Relaxed point defects in Mg2Si2As3P (C2)

Each is one defect in a periodic cell, named by the atoms that it adds and removes. Nearby atoms may have rearranged, and its site needn't be the most stable one. Unless it was free, the lattice is the bulk crystal's, which may come from another functional.

Rh in place of one Si atom (As18Mg12P6RhSi11, charge +2, atomic moments summing to 0.6 μB), relaxed in HSE06:
48
Lattice="-3.222 8.8274 -5.1347 3.222 8.8274 5.1347 5.5766 0 -10.2819" pbc="T T T"
As 3.432 13.173 -11.806
As 3.388 7.253 -11.706
Mg 1.41 8.767 -10.941
As 5.579 10.021 -10.237
Mg 3.7 11.726 -9.568
Mg 3.772 5.897 -9.495
As 1.752 10.213 -8.801
Rh 5.991 2.834 -8.323
Si 6.008 8.748 -8.287
Si 6.009 14.599 -8.313
P 4.184 1.71 -7.669
P 4.207 7.566 -7.651
P 4.158 13.44 -7.744
Si 2.332 2.887 -7.077
Si 2.358 8.731 -7.074
Si 2.358 14.634 -7.09
As 0.607 7.246 -6.599
As 6.564 10.248 -6.568
Mg -1.35 8.783 -5.881
Mg 4.556 11.762 -5.865
Mg 4.616 5.877 -5.795
As 2.808 4.117 -5.131
As 2.722 10.01 -5.128
As 2.782 15.87 -5.137
Mg 0.922 11.809 -4.466
Mg 0.966 5.864 -4.425
Mg 7.015 8.816 -4.444
As 5.025 7.321 -3.668
As 5.021 13.157 -3.71
As -1.059 10.182 -3.603
Si 3.195 2.844 -3.19
Si 3.217 8.764 -3.188
Si 3.238 14.613 -3.207
P 1.399 7.57 -2.583
P 1.423 13.421 -2.561
P 1.393 1.663 -2.545
Si -0.441 2.825 -1.965
Si -0.343 14.66 -1.95
Si -0.393 8.708 -1.855
As 3.769 4.364 -1.489
As 3.807 10.223 -1.447
Mg 1.859 5.939 -0.707
Mg 1.843 11.754 -0.679
As 0.029 4.058 0.017
As 0.033 15.892 0.035
Mg 4.204 8.81 0.707
As 2.206 7.294 1.472
As 2.219 13.169 1.475

Rh in place of one Si atom (As18Mg12P6RhSi11, charge +1), relaxed in HSE06:
48
Lattice="-3.222 8.8274 -5.1347 3.222 8.8274 5.1347 5.5766 0 -10.2819" pbc="T T T"
As 3.421 13.158 -11.777
As 3.389 7.263 -11.714
Mg 1.419 8.798 -10.952
As 5.58 10.003 -10.24
As 5.588 15.888 -10.249
Mg 3.729 11.728 -9.574
Mg 3.758 5.876 -9.515
As 1.762 10.224 -8.798
Rh 5.978 2.835 -8.33
Si 6.013 8.74 -8.3
Si 6.005 14.604 -8.314
P 4.168 1.688 -7.688
P 4.201 7.561 -7.676
P 4.168 13.433 -7.726
Si 2.337 2.875 -7.076
Si 2.364 8.736 -7.076
Si 2.365 14.629 -7.087
As 0.593 7.271 -6.597
As 6.58 10.236 -6.583
As 0.564 13.183 -6.606
Mg 4.625 5.863 -5.826
Mg -1.376 8.802 -5.845
Mg 4.589 11.758 -5.844
As 2.799 4.118 -5.133
As 2.751 10.011 -5.13
As 2.793 15.881 -5.139
Mg 0.964 5.87 -4.43
Mg 6.995 8.824 -4.446
Mg 0.934 11.792 -4.439
As 5.014 7.3 -3.677
As 5.008 13.172 -3.684
As -1.032 10.205 -3.619
Si 3.2 2.851 -3.185
Si 3.216 8.752 -3.193
Si 3.227 14.622 -3.197
P 1.403 7.561 -2.571
P 1.417 13.433 -2.56
P 1.395 1.666 -2.549
Si -0.432 2.837 -1.952
Si -0.396 8.722 -1.879
Si -0.366 14.642 -1.942
As 3.799 10.22 -1.451
Mg 1.856 5.91 -0.691
Mg 1.828 11.752 -0.685
As 0.017 4.093 0.009
Mg 4.201 8.813 0.708
As 2.218 7.29 1.481
As 2.216 13.17 1.471

Rh in place of one Si atom (As18Mg12P6RhSi11, atomic moments summing to 0.6 μB), relaxed in HSE06:
48
Lattice="-3.222 8.8274 -5.1347 3.222 8.8274 5.1347 5.5766 0 -10.2819" pbc="T T T"
As 3.411 13.117 -11.835
As 3.381 7.236 -11.717
Mg 1.417 8.746 -10.903
As 5.559 15.897 -10.279
As 5.544 9.987 -10.248
Mg 3.723 11.76 -9.619
Mg 3.829 5.836 -9.53
As 1.817 4.337 -8.792
As 1.78 10.237 -8.796
Rh 5.861 2.854 -8.424
Si 6.012 8.762 -8.291
Si 5.998 14.615 -8.346
P 4.204 7.561 -7.68
P 4.17 13.438 -7.74
P 4.171 1.617 -7.567
Si 2.344 2.822 -7.052
Si 2.374 8.743 -7.076
Si 2.37 14.634 -7.1
As 0.575 7.297 -6.607
As 6.617 10.271 -6.582
As 0.573 13.193 -6.607
Mg 4.658 5.84 -5.845
Mg -1.397 8.839 -5.811
Mg 4.615 11.782 -5.844
As 2.798 4.119 -5.136
As 2.769 10.036 -5.145
As 2.775 15.865 -5.132
Mg 0.948 5.866 -4.457
Mg 7.001 8.865 -4.406
Mg 0.898 11.776 -4.44
As 5.003 7.305 -3.694
As -1.077 10.262 -3.593
Si 3.21 2.861 -3.188
Si 3.205 8.766 -3.209
Si 3.236 14.611 -3.194
P 1.403 1.678 -2.563
P 1.373 7.595 -2.628
P 1.396 13.453 -2.59
Si -0.407 2.897 -1.993
Si -0.41 14.637 -1.967
Si -0.443 8.731 -1.91
As 3.741 10.237 -1.456
Mg 1.888 5.989 -0.752
Mg 1.744 11.744 -0.741
As 0.139 4.179 -0.101
Mg 4.199 8.832 0.696
As 2.184 13.164 1.392
As 2.216 7.322 1.469

Rh in place of one Si atom (As18Mg12P6RhSi11, charge -1), relaxed in HSE06:
48
Lattice="-3.222 8.8274 -5.1347 3.222 8.8274 5.1347 5.5766 0 -10.2819" pbc="T T T"
As 3.386 13.079 -11.922
As 3.374 7.202 -11.702
Mg 1.405 8.687 -10.846
As 5.542 15.894 -10.296
As 5.517 9.972 -10.25
Mg 3.707 11.782 -9.685
Mg 3.9 5.791 -9.53
As 1.846 4.318 -8.764
As 1.798 10.239 -8.786
Rh 5.724 2.858 -8.514
Si 6 14.617 -8.361
Si 6.018 8.779 -8.275
P 4.177 13.428 -7.762
P 4.214 7.559 -7.673
P 4.192 1.549 -7.454
Si 2.387 8.746 -7.064
Si 2.382 14.624 -7.106
Si 2.369 2.766 -7.028
As 0.569 7.308 -6.605
As 6.652 10.289 -6.559
As 0.591 13.194 -6.596
Mg 4.692 5.815 -5.856
Mg -1.404 8.861 -5.766
Mg 4.636 11.795 -5.843
As 2.805 4.11 -5.13
As 2.777 10.057 -5.145
As 2.756 15.833 -5.113
Mg 0.947 5.858 -4.463
Mg 0.855 11.757 -4.416
Mg 7.015 8.885 -4.347
As 4.995 7.3 -3.697
As -1.143 10.312 -3.563
Si 3.222 2.861 -3.177
Si 3.198 8.774 -3.213
Si 3.245 14.588 -3.177
P 1.348 7.628 -2.667
P 1.413 1.683 -2.558
P 1.385 13.458 -2.587
Si -0.375 2.943 -1.98
Si -0.45 14.626 -1.984
Si -0.494 8.74 -1.937
As 3.713 10.243 -1.451
Mg 1.933 6.063 -0.802
Mg 1.696 11.732 -0.757
As 0.27 4.253 -0.153
Mg 4.21 8.846 0.7
As 2.176 13.153 1.366
As 2.225 7.352 1.465

Rh in place of one Si atom (As18Mg12P6RhSi11, charge -2, atomic moments summing to 0.6 μB), relaxed in HSE06:
48
Lattice="-3.222 8.8274 -5.1347 3.222 8.8274 5.1347 5.5766 0 -10.2819" pbc="T T T"
As 3.384 7.207 -11.687
Mg 1.412 8.709 -10.861
As 5.467 9.981 -10.29
As 5.571 15.933 -10.281
Mg 3.68 11.84 -9.711
Mg 3.914 5.757 -9.512
As 1.797 10.258 -8.788
As 1.821 4.319 -8.748
Rh 5.686 2.864 -8.505
Si 5.995 8.804 -8.305
Si 5.993 14.639 -8.349
P 4.201 7.575 -7.681
P 4.177 13.439 -7.742
P 4.146 1.571 -7.445
Si 2.383 8.759 -7.07
Si 2.381 14.634 -7.093
Si 2.348 2.781 -6.996
As 6.519 4.343 -6.751
As 0.576 7.301 -6.612
As 6.645 10.305 -6.586
As 0.599 13.188 -6.582
Mg 4.691 5.885 -5.805
Mg -1.361 8.86 -5.778
Mg 4.637 11.797 -5.831
As 2.793 4.147 -5.113
As 2.781 10.056 -5.138
As 2.757 15.849 -5.104
Mg 0.934 5.878 -4.442
Mg 0.811 11.723 -4.402
Mg 7.057 8.942 -4.345
As 5.021 7.348 -3.659
As -1.172 10.259 -3.624
Si 3.215 2.875 -3.18
Si 3.201 8.783 -3.194
Si 3.212 14.583 -3.172
P 1.414 1.679 -2.577
P 1.383 7.604 -2.623
P 1.321 13.484 -2.597
Si -0.37 2.951 -2.003
Si -0.491 8.735 -1.998
Si -0.518 14.653 -1.928
As 3.669 10.276 -1.437
Mg 1.931 6.031 -0.759
Mg 1.637 11.757 -0.772
As 0.244 4.234 -0.169
Mg 4.188 8.85 0.684
As 2.157 13.167 1.349
As 2.206 7.365 1.484

Rh in place of one Si atom (As18Mg12P6RhSi11, charge +3), relaxed in HSE06:
48
Lattice="-3.222 8.8274 -5.1347 3.222 8.8274 5.1347 5.5766 0 -10.2819" pbc="T T T"
As 3.425 13.219 -11.848
As 3.382 7.258 -11.702
Mg 1.395 8.759 -10.936
As 5.561 10.058 -10.245
Mg 3.652 11.748 -9.585
Mg 3.776 5.921 -9.481
As 1.725 10.224 -8.808
Rh 5.982 2.854 -8.326
Si 5.982 8.768 -8.285
Si 5.998 14.62 -8.322
P 4.133 13.47 -7.781
P 4.183 1.747 -7.647
P 4.194 7.585 -7.633
Si 2.312 2.913 -7.085
Si 2.338 8.743 -7.082
Si 2.337 14.661 -7.099
As 0.606 7.241 -6.613
As 6.528 10.274 -6.564
Mg -1.331 8.791 -5.923
Mg 4.499 11.784 -5.907
Mg 4.604 5.909 -5.77
As 2.801 4.143 -5.14
As 2.664 10.027 -5.131
As 2.761 15.884 -5.144
Mg 0.873 11.849 -4.493
Mg 0.947 5.874 -4.432
Mg 7.026 8.838 -4.444
As 5.025 7.368 -3.661
As 5.011 13.151 -3.747
As -1.115 10.167 -3.599
Si 3.17 2.859 -3.206
Si 3.202 8.797 -3.191
Si 3.235 14.627 -3.23
P 1.378 7.598 -2.612
P 1.415 13.436 -2.571
P 1.37 1.684 -2.55
Si -0.474 2.839 -1.986
Si -0.333 14.7 -1.96
Si -0.401 8.72 -1.847
As 3.739 4.395 -1.517
As 3.793 10.244 -1.445
Mg 1.842 5.982 -0.736
Mg 1.833 11.778 -0.686
As 0.034 4.045 0.007
As 0.046 15.926 0.03
Mg 4.191 8.825 0.701
As 2.177 7.312 1.454
As 2.2 13.188 1.464

Rh in place of one Si atom (As18Mg12P6RhSi11, charge -3, atomic moments summing to 1.3 μB), relaxed in HSE06:
48
Lattice="-3.222 8.8274 -5.1347 3.222 8.8274 5.1347 5.5766 0 -10.2819" pbc="T T T"
As 3.442 13.137 -11.828
As 3.391 7.245 -11.716
Mg 1.414 8.78 -10.945
As 5.461 9.905 -10.271
Mg 3.748 11.829 -9.655
Mg 3.893 5.739 -9.574
As 1.825 10.243 -8.803
As 1.798 4.337 -8.741
Rh 5.748 2.85 -8.439
Si 6.008 14.655 -8.355
Si 5.996 8.741 -8.304
P 4.21 7.503 -7.682
P 4.208 13.451 -7.706
P 4.051 1.604 -7.512
Si 2.412 8.729 -7.084
Si 2.393 14.627 -7.086
Si 2.275 2.756 -7.011
As 0.576 7.327 -6.605
As 6.644 10.272 -6.621
As 0.639 13.144 -6.573
Mg 4.741 5.784 -5.825
Mg 4.687 11.792 -5.814
Mg -1.309 8.956 -5.705
As 2.855 10.009 -5.152
As 2.782 4.118 -5.125
As 2.774 15.897 -5.128
Mg 0.919 5.845 -4.459
Mg 7.026 8.948 -4.356
Mg 0.942 11.707 -4.386
As 5.028 7.295 -3.684
As -1.026 10.314 -3.54
Si 3.224 2.85 -3.188
Si 3.215 8.729 -3.197
Si 3.224 14.634 -3.189
P 1.407 1.667 -2.589
P 1.434 7.509 -2.601
P 1.359 13.534 -2.616
Si -0.396 2.949 -2.047
Si -0.41 8.7 -2.015
Si -0.459 14.682 -1.872
As 3.575 10.275 -1.455
Mg 1.505 11.747 -0.838
Mg 1.911 5.911 -0.725
As 0.158 4.173 -0.19
As 0.049 16.001 0.029
Mg 4.15 8.852 0.661
As 2.116 13.138 1.284
As 2.213 7.317 1.486
